Relaxed structures from a DFT study of the reaction N-H* + SiMe3Cl → N-SiMe3* + HCl (first ligand exchange) on β-Si3N4(0001) with 6.0 NH2 and 6.0 NH per nm²

They can include metastable forms and reference structures, such as a clean host or a free molecule. Learned potentials proposed many of the starting structures, and made any amorphous part.

A slab (C3ClH54N69Si46), relaxed in r2SCAN+rVV10 with the first 60 atoms held:
173
Lattice="13.1581 0 0 -6.5791 11.3953 0 0 0 27.5" pbc="T T F"
H 10.907 0.976 6
H 6.859 1.361 6
H 1.971 1.461 6
H 4.328 4.775 6
H 0.28 5.159 6
H 8.55 5.26 6
H -2.251 8.573 6
H 6.859 8.958 6
H 1.971 9.058 6
H 4.546 1.866 6.36
H -0.657 2.727 6.36
H 9.269 3.005 6.359
H -2.033 5.664 6.36
H 5.922 6.525 6.36
H 2.689 6.803 6.359
H 4.546 9.463 6.36
H -0.657 10.323 6.36
H -3.89 10.602 6.359
N 8.772 0 7.197
Si 10.487 0.212 7.197
Si 7.731 1.379 7.197
Si 1.52 2.207 7.197
N -0.203 2.392 7.197
N 4.609 2.426 7.197
N 8.752 2.779 7.197
N 2.193 3.798 7.197
Si 3.908 4.011 7.197
Si 1.152 5.177 7.197
Si 8.099 6.006 7.197
N -1.97 6.225 7.197
N 6.376 6.191 7.197
N 2.173 6.577 7.197
N -4.386 7.597 7.197
Si -2.672 7.809 7.197
Si 7.731 8.975 7.197
Si 1.52 9.804 7.197
N -0.203 9.989 7.197
N 4.609 10.023 7.197
N -4.406 10.375 7.197
N 4.386 0 8.649
N 10.985 1.02 8.649
N 1.97 1.372 8.649
N 6.783 1.406 8.649
Si 5.059 1.591 8.649
Si -1.152 2.42 8.649
Si 9.251 3.586 8.649
N -2.193 3.799 8.649
N 4.406 4.818 8.649
N 0.203 5.205 8.649
N 8.549 5.171 8.649
Si -1.52 5.389 8.649
Si 5.427 6.218 8.649
Si 2.672 7.384 8.649
N 4.386 7.597 8.649
N -2.173 8.617 8.649
N 1.97 8.969 8.649
N 6.782 9.003 8.649
Si 5.059 9.188 8.649
Si -1.152 10.017 8.649
Si -3.908 11.183 8.649
N 8.772 0 10.129
Si 10.493 0.2 10.102
Si 7.738 1.39 10.102
Si 1.506 2.207 10.102
N -0.219 2.392 10.094
N 4.618 2.413 10.095
N 8.759 2.792 10.094
N 2.193 3.798 10.132
Si 3.914 3.999 10.102
Si 1.159 5.188 10.102
Si 8.085 6.006 10.102
N -1.962 6.211 10.095
N 6.36 6.19 10.095
N 2.181 6.59 10.095
N -4.386 7.597 10.131
Si -2.664 7.797 10.102
Si 7.738 8.987 10.101
Si 1.506 9.805 10.101
N -0.219 9.989 10.094
N 4.617 10.01 10.095
N -4.398 10.389 10.095
N 4.386 0.001 11.649
N 10.992 1.002 11.555
N 1.952 1.375 11.557
N 6.795 1.419 11.556
Si 5.076 1.587 11.557
Si -1.163 2.408 11.555
Si 9.245 3.601 11.556
N -2.194 3.798 11.649
N 4.411 4.801 11.557
N 0.216 5.216 11.556
N 8.532 5.175 11.556
Si -1.504 5.384 11.556
Si 5.416 6.207 11.557
Si 2.666 7.4 11.556
N -2.168 8.6 11.556
N 1.952 8.973 11.554
N 6.794 9.017 11.555
Si 5.074 9.185 11.557
Si -1.163 10.006 11.556
Si -3.911 11.198 11.556
N 4.386 7.598 11.652
N -0.157 2.423 12.937
N 4.565 2.454 12.94
N 8.749 2.726 12.938
N -2.014 6.249 12.939
N 6.423 6.218 12.938
N 2.174 6.521 12.937
N -0.159 10.015 12.938
N 4.561 10.051 12.941
N -4.402 10.319 12.938
Si 10.474 0.232 13.02
Si 7.723 1.362 13.021
Si 1.537 2.208 13.02
Si 3.898 4.025 13.02
Si 1.145 5.16 13.019
Si 8.118 6.005 13.019
Si -2.678 7.822 13.019
Si 7.728 8.955 13.013
Si 1.536 9.806 13.017
N 8.771 -0.001 13.176
N 2.194 3.797 13.186
N -4.382 7.595 13.183
H 4.157 1.82 13.626
H 9.507 2.678 13.62
H -0.494 3.107 13.614
H -2.433 5.616 13.62
H 2.929 6.479 13.621
H 6.085 6.895 13.622
H 4.111 9.418 13.604
H -3.643 10.272 13.618
H -0.496 10.695 13.62
N 10.905 1.14 14.42
N 6.73 1.283 14.432
N 2.091 1.373 14.429
N 4.338 4.93 14.429
N 0.144 5.09 14.427
N 8.679 5.175 14.428
N -2.24 8.724 14.428
N 6.716 8.889 14.415
N 2.101 8.974 14.421
H 6.033 9.629 14.499
H 1.781 0.42 14.556
H 11.875 1.382 14.557
H 6.072 2.032 14.591
H 8.37 4.223 14.564
H 5.319 5.13 14.56
H -0.522 5.838 14.559
H 1.78 8.026 14.559
H -1.261 8.936 14.56
H 10.452 0.855 15.278
H 7.226 1.035 15.277
H 2.018 1.904 15.286
H 3.913 4.596 15.283
H 0.64 4.88 15.282
H 8.619 5.712 15.282
H -2.666 8.394 15.283
H 7.215 8.745 15.283
H 2.055 9.515 15.274
H 4.311 8.337 15.92
H 5.909 11.076 16.239
C 4.356 8.239 17.006
H 5.232 7.632 17.251
H 3.467 7.693 17.331
C 5.921 10.898 17.315
Cl 2.74 10.977 17.368
H 6.856 10.387 17.564
H 12.504 0.473 17.817
Si 4.464 9.881 17.861
C 4.436 9.69 19.711
H 3.546 9.149 20.037
H 5.313 9.132 20.048
H 4.442 10.662 20.208

A slab (C3ClH54N69Si46), relaxed in r2SCAN+rVV10 with the first 60 atoms held:
173
Lattice="13.1581 0 0 -6.5791 11.3953 0 0 0 27.5" pbc="T T F"
H 10.907 0.976 6
H 6.859 1.361 6
H 1.971 1.461 6
H 4.328 4.775 6
H 0.28 5.159 6
H 8.55 5.26 6
H -2.251 8.573 6
H 6.859 8.958 6
H 1.971 9.058 6
H 4.546 1.866 6.36
H -0.657 2.727 6.36
H 9.269 3.005 6.359
H -2.033 5.664 6.36
H 5.922 6.525 6.36
H 2.689 6.803 6.359
H 4.546 9.463 6.36
H -0.657 10.323 6.36
H -3.89 10.602 6.359
N 8.772 0 7.197
Si 10.487 0.212 7.197
Si 7.731 1.379 7.197
Si 1.52 2.207 7.197
N -0.203 2.392 7.197
N 4.609 2.426 7.197
N 8.752 2.779 7.197
N 2.193 3.798 7.197
Si 3.908 4.011 7.197
Si 1.152 5.177 7.197
Si 8.099 6.006 7.197
N -1.97 6.225 7.197
N 6.376 6.191 7.197
N 2.173 6.577 7.197
N -4.386 7.597 7.197
Si -2.672 7.809 7.197
Si 7.731 8.975 7.197
Si 1.52 9.804 7.197
N -0.203 9.989 7.197
N 4.609 10.023 7.197
N -4.406 10.375 7.197
N 4.386 0 8.649
N 10.985 1.02 8.649
N 1.97 1.372 8.649
N 6.783 1.406 8.649
Si 5.059 1.591 8.649
Si -1.152 2.42 8.649
Si 9.251 3.586 8.649
N -2.193 3.799 8.649
N 4.406 4.818 8.649
N 0.203 5.205 8.649
N 8.549 5.171 8.649
Si -1.52 5.389 8.649
Si 5.427 6.218 8.649
Si 2.672 7.384 8.649
N 4.386 7.597 8.649
N -2.173 8.617 8.649
N 1.97 8.969 8.649
N 6.782 9.003 8.649
Si 5.059 9.188 8.649
Si -1.152 10.017 8.649
Si -3.908 11.183 8.649
N 8.772 0 10.131
Si 10.493 0.201 10.102
Si 7.738 1.39 10.102
Si 1.506 2.208 10.102
N -0.219 2.392 10.095
N 4.618 2.412 10.095
N 8.759 2.792 10.095
N 2.193 3.799 10.13
Si 3.914 3.998 10.102
Si 1.159 5.189 10.101
Si 8.084 6.006 10.102
N -1.963 6.211 10.094
N 6.36 6.191 10.095
N 2.181 6.591 10.095
N -4.386 7.597 10.132
Si -2.665 7.797 10.1
Si 7.738 8.987 10.102
Si 1.506 9.804 10.102
N -0.219 9.989 10.095
N 4.617 10.01 10.094
N -4.398 10.388 10.094
N 10.99 1.004 11.556
N 1.954 1.376 11.555
N 6.796 1.417 11.557
Si 5.076 1.587 11.558
Si -1.162 2.41 11.557
Si 9.245 3.601 11.557
N 4.412 4.8 11.556
N 0.214 5.218 11.554
N 8.53 5.175 11.557
Si -1.505 5.386 11.556
Si 5.415 6.206 11.556
Si 2.666 7.399 11.558
N 4.386 7.597 11.649
N -2.168 8.6 11.554
N 1.952 8.972 11.556
N 6.793 9.015 11.554
Si 5.074 9.183 11.555
Si -1.161 10.005 11.558
Si -3.912 11.199 11.556
N 4.387 -0.001 11.652
N -2.194 3.799 11.651
N -0.155 2.421 12.938
N 4.569 2.454 12.94
N 8.751 2.726 12.94
N 6.419 6.214 12.94
N -2.025 6.252 12.938
N 2.173 6.522 12.938
N -0.155 10.012 12.942
N 4.565 10.051 12.936
N -4.409 10.323 12.936
Si 10.478 0.228 13.018
Si 7.724 1.361 13.02
Si 1.54 2.209 13.018
Si 3.901 4.026 13.021
Si 1.146 5.156 13.015
Si 8.112 6.007 13.019
Si -2.69 7.826 13.013
Si 7.719 8.961 13.018
Si 1.542 9.803 13.021
N 8.774 -0.001 13.183
N 2.197 3.797 13.177
N 8.766 7.597 13.183
H 4.152 1.822 13.623
H 9.508 2.68 13.621
H -0.487 3.103 13.621
H -2.46 5.617 13.609
H 2.927 6.479 13.623
H 6.076 6.888 13.624
H 4.144 9.415 13.614
H -3.653 10.28 13.619
H -0.488 10.703 13.615
N 10.918 1.131 14.425
N 6.723 1.283 14.428
N 2.101 1.378 14.428
N 4.33 4.929 14.429
N 0.131 5.082 14.411
N 8.682 5.179 14.428
N -2.252 8.741 14.413
N 6.718 8.891 14.426
N 2.115 8.978 14.422
H -0.553 5.825 14.471
H -1.275 8.962 14.535
H 1.78 0.431 14.564
H 11.896 1.345 14.554
H 6.057 2.028 14.572
H 8.37 4.229 14.569
H 5.306 5.132 14.588
H 1.832 8.027 14.6
H 6.05 9.637 14.56
H 10.49 0.809 15.282
H 7.217 1.055 15.28
H 2.03 1.92 15.278
H 3.859 4.651 15.278
H 0.644 5.004 15.28
H 8.629 5.719 15.28
H -2.688 8.449 15.275
H 7.211 8.675 15.281
H 2.165 9.52 15.272
H -1.57 6.637 16.199
H 0.021 9.35 16.3
C -1.471 6.512 17.278
Cl 1.725 6.71 17.265
C -0.131 9.289 17.38
H -1.335 5.448 17.481
H -1.098 9.743 17.61
H -2.412 6.825 17.741
H 0.646 9.886 17.864
Si -0.07 7.524 17.963
C -0.016 7.421 19.819
H 0.046 6.384 20.153
H 0.847 7.956 20.217
H -0.917 7.862 20.252

A slab (C3ClH54N69Si46), relaxed in r2SCAN+rVV10 with the first 60 atoms held:
173
Lattice="13.1581 0 0 -6.5791 11.3953 0 0 0 27.5" pbc="T T F"
H 10.907 0.976 6
H 6.859 1.361 6
H 1.971 1.461 6
H 4.328 4.775 6
H 0.28 5.159 6
H 8.55 5.26 6
H -2.251 8.573 6
H 6.859 8.958 6
H 1.971 9.058 6
H 4.546 1.866 6.36
H -0.657 2.727 6.36
H 9.269 3.005 6.359
H -2.033 5.664 6.36
H 5.922 6.525 6.36
H 2.689 6.803 6.359
H 4.546 9.463 6.36
H -0.657 10.323 6.36
H -3.89 10.602 6.359
N 8.772 0 7.197
Si 10.487 0.212 7.197
Si 7.731 1.379 7.197
Si 1.52 2.207 7.197
N -0.203 2.392 7.197
N 4.609 2.426 7.197
N 8.752 2.779 7.197
N 2.193 3.798 7.197
Si 3.908 4.011 7.197
Si 1.152 5.177 7.197
Si 8.099 6.006 7.197
N -1.97 6.225 7.197
N 6.376 6.191 7.197
N 2.173 6.577 7.197
N -4.386 7.597 7.197
Si -2.672 7.809 7.197
Si 7.731 8.975 7.197
Si 1.52 9.804 7.197
N -0.203 9.989 7.197
N 4.609 10.023 7.197
N -4.406 10.375 7.197
N 4.386 0 8.649
N 10.985 1.02 8.649
N 1.97 1.372 8.649
N 6.783 1.406 8.649
Si 5.059 1.591 8.649
Si -1.152 2.42 8.649
Si 9.251 3.586 8.649
N -2.193 3.799 8.649
N 4.406 4.818 8.649
N 0.203 5.205 8.649
N 8.549 5.171 8.649
Si -1.52 5.389 8.649
Si 5.427 6.218 8.649
Si 2.672 7.384 8.649
N 4.386 7.597 8.649
N -2.173 8.617 8.649
N 1.97 8.969 8.649
N 6.782 9.003 8.649
Si 5.059 9.188 8.649
Si -1.152 10.017 8.649
Si -3.908 11.183 8.649
N 8.772 0 10.129
Si 10.493 0.201 10.103
Si 7.738 1.391 10.102
Si 1.506 2.208 10.102
N -0.219 2.392 10.095
N 4.618 2.414 10.095
N 8.76 2.793 10.095
N 2.193 3.798 10.132
Si 3.914 3.999 10.102
Si 1.159 5.188 10.102
Si 8.086 6.006 10.102
N -1.961 6.211 10.095
N 6.36 6.19 10.095
N 2.182 6.589 10.093
N -4.386 7.597 10.131
Si -2.665 7.797 10.102
Si 7.739 8.987 10.101
Si 1.506 9.806 10.099
N -0.219 9.989 10.094
N 4.618 10.01 10.095
N -4.398 10.389 10.095
N 1.953 8.971 11.549
N 4.386 0.002 11.648
N 10.99 1.002 11.558
N 1.952 1.377 11.557
N 6.796 1.421 11.557
Si 5.077 1.588 11.557
Si -1.164 2.407 11.557
Si 9.246 3.601 11.558
N -2.193 3.798 11.65
N 4.411 4.801 11.557
N 0.216 5.218 11.557
N 8.531 5.175 11.557
Si -1.504 5.385 11.557
Si 5.417 6.207 11.556
Si 2.668 7.399 11.553
N 4.387 7.597 11.65
N -2.168 8.599 11.556
N 6.796 9.017 11.556
Si 5.076 9.184 11.556
Si -1.164 10.006 11.555
Si -3.911 11.2 11.556
N -0.158 2.418 12.939
N 4.565 2.454 12.94
N 8.752 2.726 12.941
N 6.422 6.218 12.939
N -2.016 6.25 12.939
N 2.176 6.521 12.935
N -0.158 10.018 12.935
N 4.562 10.048 12.938
N -4.403 10.322 12.938
Si 10.477 0.227 13.022
Si 7.724 1.362 13.021
Si 1.537 2.208 13.02
Si 3.897 4.025 13.019
Si 1.144 5.16 13.019
Si 8.117 6.007 13.02
Si -2.68 7.824 13.02
Si 7.726 8.96 13.017
Si 1.537 9.808 13.007
N 8.772 -0.001 13.173
N 2.193 3.798 13.186
N -4.384 7.597 13.184
H 4.154 1.821 13.625
H 9.507 2.679 13.624
H -0.503 3.087 13.627
H -2.434 5.618 13.621
H 2.934 6.475 13.617
H 6.084 6.899 13.618
H 4.136 9.417 13.616
H -3.646 10.277 13.62
H -0.491 10.701 13.615
N 10.908 1.119 14.437
N 6.73 1.279 14.431
N 2.097 1.376 14.429
N 4.337 4.93 14.43
N 0.148 5.098 14.431
N 8.676 5.178 14.43
N -2.237 8.725 14.428
N 6.723 8.89 14.422
N 2.094 8.968 14.412
H 1.762 8.018 14.517
H 1.784 0.425 14.559
H 11.887 1.32 14.581
H 6.069 2.024 14.593
H 8.37 4.225 14.566
H 5.32 5.127 14.555
H -0.523 5.841 14.565
H -1.258 8.941 14.554
H 6.054 9.635 14.556
H 10.469 0.784 15.285
H 7.218 1.018 15.277
H 2.024 1.91 15.283
H 3.921 4.58 15.282
H 0.641 4.88 15.285
H 8.616 5.714 15.284
H -2.66 8.401 15.286
H 7.208 8.665 15.278
H 1.975 9.507 15.26
H 4.23 8.363 15.981
H 1.31 7.634 16.777
C 4.493 8.412 17.04
H 5.295 9.144 17.16
H 4.883 7.433 17.334
Cl 2.397 10.777 17.473
C 1.592 7.71 17.829
Si 3.027 8.867 18.078
H 1.861 6.708 18.177
H 0.717 8.039 18.393
C 3.465 9.016 19.878
H 4.258 9.75 20.029
H 3.818 8.055 20.263
H 2.603 9.323 20.473

A slab (C3ClH54N69Si46), relaxed in r2SCAN+rVV10 with the first 60 atoms held:
173
Lattice="13.1581 0 0 -6.5791 11.3953 0 0 0 27.5" pbc="T T F"
H 10.907 0.976 6
H 6.859 1.361 6
H 1.971 1.461 6
H 4.328 4.775 6
H 0.28 5.159 6
H 8.55 5.26 6
H -2.251 8.573 6
H 6.859 8.958 6
H 1.971 9.058 6
H 4.546 1.866 6.36
H -0.657 2.727 6.36
H 9.268 3.005 6.359
H -2.033 5.664 6.36
H 5.922 6.525 6.36
H 2.69 6.803 6.359
H 4.546 9.463 6.36
H -0.657 10.323 6.36
H -3.89 10.602 6.359
N 8.772 0 7.197
Si 10.487 0.212 7.197
Si 7.731 1.378 7.197
Si 1.52 2.207 7.197
N -0.203 2.392 7.197
N 4.609 2.426 7.197
N 8.752 2.779 7.197
N 2.193 3.798 7.197
Si 3.908 4.011 7.197
Si 1.152 5.177 7.197
Si 8.099 6.006 7.197
N -1.97 6.225 7.197
N 6.376 6.19 7.197
N 2.173 6.577 7.197
N -4.386 7.597 7.197
Si -2.672 7.809 7.197
Si 7.731 8.975 7.197
Si 1.52 9.804 7.197
N -0.203 9.989 7.197
N 4.609 10.023 7.197
N -4.406 10.375 7.197
N 4.386 0 8.649
N 10.985 1.02 8.649
N 1.97 1.372 8.649
N 6.782 1.406 8.649
Si 5.059 1.591 8.649
Si -1.152 2.42 8.649
Si 9.251 3.586 8.649
N -2.193 3.798 8.649
N 4.406 4.818 8.649
N 0.203 5.205 8.649
N 8.549 5.171 8.649
Si -1.52 5.39 8.649
Si 5.427 6.218 8.649
Si 2.672 7.384 8.649
N 4.386 7.597 8.649
N -2.173 8.617 8.649
N 1.97 8.969 8.649
N 6.782 9.003 8.649
Si 5.059 9.188 8.649
Si -1.152 10.017 8.649
Si -3.908 11.183 8.649
N 8.772 0 10.129
Si 10.493 0.201 10.102
Si 7.738 1.39 10.102
Si 1.506 2.208 10.103
N -0.219 2.392 10.095
N 4.617 2.413 10.096
N 8.759 2.792 10.095
N 2.193 3.798 10.132
Si 3.914 3.999 10.103
Si 1.159 5.188 10.102
Si 8.085 6.007 10.102
N -1.962 6.212 10.095
N 6.36 6.19 10.095
N 2.181 6.59 10.095
N -4.386 7.597 10.132
Si -2.665 7.797 10.102
Si 7.738 8.988 10.101
Si 1.506 9.805 10.101
N -0.219 9.989 10.095
N 4.617 10.01 10.095
N -4.399 10.389 10.095
N 4.386 0.001 11.65
N 10.992 1.002 11.556
N 1.952 1.376 11.558
N 6.794 1.419 11.556
Si 5.076 1.588 11.558
Si -1.163 2.408 11.556
Si 9.245 3.601 11.557
N -2.194 3.798 11.649
N 4.411 4.802 11.557
N 0.216 5.217 11.556
N 8.532 5.175 11.556
Si -1.504 5.384 11.556
Si 5.416 6.207 11.557
Si 2.666 7.4 11.556
N -2.168 8.599 11.556
N 1.952 8.973 11.554
N 6.794 9.017 11.555
Si 5.074 9.185 11.557
Si -1.163 10.006 11.556
Si -3.911 11.199 11.557
N 4.386 7.598 11.652
N -0.157 2.423 12.938
N 4.565 2.454 12.94
N 8.749 2.727 12.938
N -2.014 6.249 12.939
N 6.423 6.217 12.938
N 2.173 6.522 12.937
N -0.159 10.015 12.938
N 4.561 10.051 12.941
N -4.402 10.319 12.938
Si 10.474 0.231 13.02
Si 7.722 1.361 13.021
Si 1.537 2.208 13.021
Si 3.898 4.026 13.021
Si 1.145 5.16 13.019
Si 8.118 6.005 13.02
Si -2.678 7.822 13.019
Si 7.728 8.955 13.013
Si 1.536 9.806 13.017
N 8.771 -0.001 13.174
N 2.194 3.798 13.186
N -4.383 7.594 13.183
H 4.157 1.821 13.627
H 9.505 2.68 13.62
H -0.494 3.106 13.616
H -2.432 5.617 13.62
H 2.927 6.482 13.622
H 6.085 6.893 13.622
H 4.113 9.418 13.605
H -3.644 10.272 13.618
H -0.496 10.694 13.621
N 10.904 1.139 14.422
N 6.73 1.282 14.433
N 2.093 1.374 14.43
N 4.337 4.931 14.429
N 0.144 5.09 14.428
N 8.678 5.176 14.429
N -2.24 8.723 14.429
N 6.717 8.888 14.416
N 2.1 8.975 14.422
H 6.036 9.629 14.506
H 1.783 0.421 14.557
H 11.874 1.382 14.559
H 6.072 2.03 14.591
H 8.368 4.225 14.568
H 5.319 5.129 14.562
H -0.521 5.838 14.561
H 1.776 8.029 14.563
H -1.261 8.933 14.561
H 10.452 0.852 15.28
H 7.227 1.034 15.278
H 2.019 1.904 15.286
H 3.909 4.601 15.283
H 0.642 4.88 15.281
H 8.624 5.715 15.281
H -2.666 8.391 15.283
H 7.217 8.736 15.281
H 2.055 9.518 15.274
H 4.287 8.33 15.903
H 5.904 11.078 16.247
C 4.367 8.216 16.985
H 5.259 7.616 17.192
H 3.497 7.653 17.329
C 5.929 10.877 17.32
Cl 2.752 10.947 17.397
H 6.868 10.364 17.546
H 12.515 0.44 17.842
Si 4.48 9.846 17.862
C 4.469 9.629 19.709
H 3.578 9.09 20.036
H 5.344 9.056 20.028
H 4.49 10.591 20.222

A slab (C3H53N69Si46), relaxed in r2SCAN+rVV10 with the first 60 atoms held:
171
Lattice="13.1581 0 0 -6.5791 11.3953 0 0 0 27.5" pbc="T T F"
H 10.907 0.976 6
H 6.859 1.361 6
H 1.971 1.461 6
H 4.328 4.775 6
H 0.28 5.159 6
H 8.55 5.26 6
H -2.251 8.573 6
H 6.859 8.958 6
H 1.971 9.058 6
H 4.546 1.866 6.36
H -0.657 2.727 6.36
H 9.269 3.005 6.359
H -2.033 5.664 6.36
H 5.922 6.525 6.36
H 2.689 6.803 6.359
H 4.546 9.463 6.36
H -0.657 10.323 6.36
H -3.89 10.602 6.359
N 8.772 0 7.197
Si 10.487 0.212 7.197
Si 7.731 1.379 7.197
Si 1.52 2.207 7.197
N -0.203 2.392 7.197
N 4.609 2.426 7.197
N 8.752 2.779 7.197
N 2.193 3.798 7.197
Si 3.908 4.011 7.197
Si 1.152 5.177 7.197
Si 8.099 6.006 7.197
N -1.97 6.225 7.197
N 6.376 6.191 7.197
N 2.173 6.577 7.197
N -4.386 7.597 7.197
Si -2.672 7.809 7.197
Si 7.731 8.975 7.197
Si 1.52 9.804 7.197
N -0.203 9.989 7.197
N 4.609 10.023 7.197
N -4.406 10.375 7.197
N 4.386 0 8.649
N 10.985 1.02 8.649
N 1.97 1.372 8.649
N 6.783 1.406 8.649
Si 5.059 1.591 8.649
Si -1.152 2.42 8.649
Si 9.251 3.586 8.649
N -2.193 3.799 8.649
N 4.406 4.818 8.649
N 0.203 5.205 8.649
N 8.549 5.171 8.649
Si -1.52 5.389 8.649
Si 5.427 6.218 8.649
Si 2.672 7.384 8.649
N 4.386 7.597 8.649
N -2.173 8.617 8.649
N 1.97 8.969 8.649
N 6.782 9.003 8.649
Si 5.059 9.188 8.649
Si -1.152 10.017 8.649
Si -3.908 11.183 8.649
Si 10.492 0.2 10.103
Si 7.738 1.389 10.102
Si 1.505 2.207 10.102
N -0.22 2.39 10.095
N 4.617 2.414 10.093
N 8.761 2.79 10.093
N 2.193 3.798 10.132
Si 3.914 3.999 10.101
Si 1.159 5.189 10.101
Si 8.086 6.006 10.102
N -1.962 6.211 10.094
N 6.361 6.191 10.094
N 2.181 6.592 10.094
N -4.385 7.597 10.132
Si -2.664 7.798 10.103
Si 7.738 8.987 10.101
Si 1.505 9.801 10.108
N -0.219 9.988 10.094
N 4.617 10.009 10.096
N -4.399 10.388 10.093
N 2.193 11.392 10.136
N 4.384 0.002 11.641
N 10.988 0.999 11.56
N 1.949 1.374 11.555
N 6.796 1.423 11.554
Si 5.076 1.586 11.552
Si -1.165 2.405 11.557
Si 9.247 3.6 11.554
N -2.193 3.796 11.647
N 4.412 4.801 11.555
N 0.215 5.218 11.554
N 8.532 5.174 11.555
Si -1.506 5.383 11.554
Si 5.418 6.206 11.556
Si 2.669 7.401 11.554
N -2.164 8.599 11.557
N 1.942 8.97 11.571
N 6.796 9.018 11.557
Si 5.077 9.185 11.558
Si -1.163 10.009 11.555
Si -3.912 11.198 11.553
N 4.387 7.598 11.652
N -0.158 2.417 12.938
N 4.555 2.449 12.932
N 8.755 2.723 12.934
N -2.017 6.248 12.936
N 6.425 6.219 12.937
N 2.197 6.496 12.932
N -0.163 10.04 12.935
N 4.557 10.051 12.941
N -4.399 10.32 12.936
Si 10.47 0.231 13.027
Si 7.718 1.367 13.023
Si 1.535 2.201 13.021
Si 3.895 4.019 13.014
Si 1.141 5.147 13.015
Si 8.121 6.006 13.019
Si -2.676 7.822 13.02
Si 7.731 8.958 13.016
Si 1.527 9.812 13.044
N 8.767 0.003 13.205
N 2.192 3.79 13.183
N -4.38 7.595 13.182
H 4.143 1.815 13.615
H 9.509 2.684 13.619
H -0.5 3.09 13.624
H -2.43 5.616 13.62
H 2.986 6.389 13.574
H 6.09 6.903 13.616
H 4.169 9.411 13.63
H -3.643 10.28 13.619
H -0.513 10.712 13.617
H 1.842 7.9 14.171
N 10.914 1.137 14.428
N 6.698 1.326 14.411
N 2.097 1.372 14.429
N 4.334 4.93 14.42
N 0.138 5.09 14.42
N 8.679 5.173 14.426
N -2.227 8.72 14.428
N 1.977 8.886 14.417
N 6.73 8.887 14.421
H 6.037 2.079 14.526
H 5.315 5.137 14.545
H -0.522 5.845 14.542
H 1.784 0.422 14.568
H 11.891 1.34 14.58
H 8.364 4.224 14.564
H -1.244 8.918 14.555
H 6.071 9.639 14.562
H 10.448 0.864 15.281
H 7.149 1.082 15.279
H 2.038 1.91 15.282
H 3.915 4.597 15.278
H 0.64 4.907 15.278
H 8.626 5.71 15.281
H -2.653 8.396 15.285
H 7.219 8.667 15.278
Si 2.222 9.073 16.11
H 4.483 10.131 16.145
H 4.603 8.372 16.179
H 8.421 0.1 16.499
H 2.088 6.642 16.521
H 0.301 10.62 16.519
C 4.034 9.224 16.561
H 0.498 7.384 16.721
C 1.351 10.572 16.817
C 1.565 7.517 16.92
H 4.165 9.261 17.647
H 1.391 10.548 17.91
H 1.712 7.528 18.002
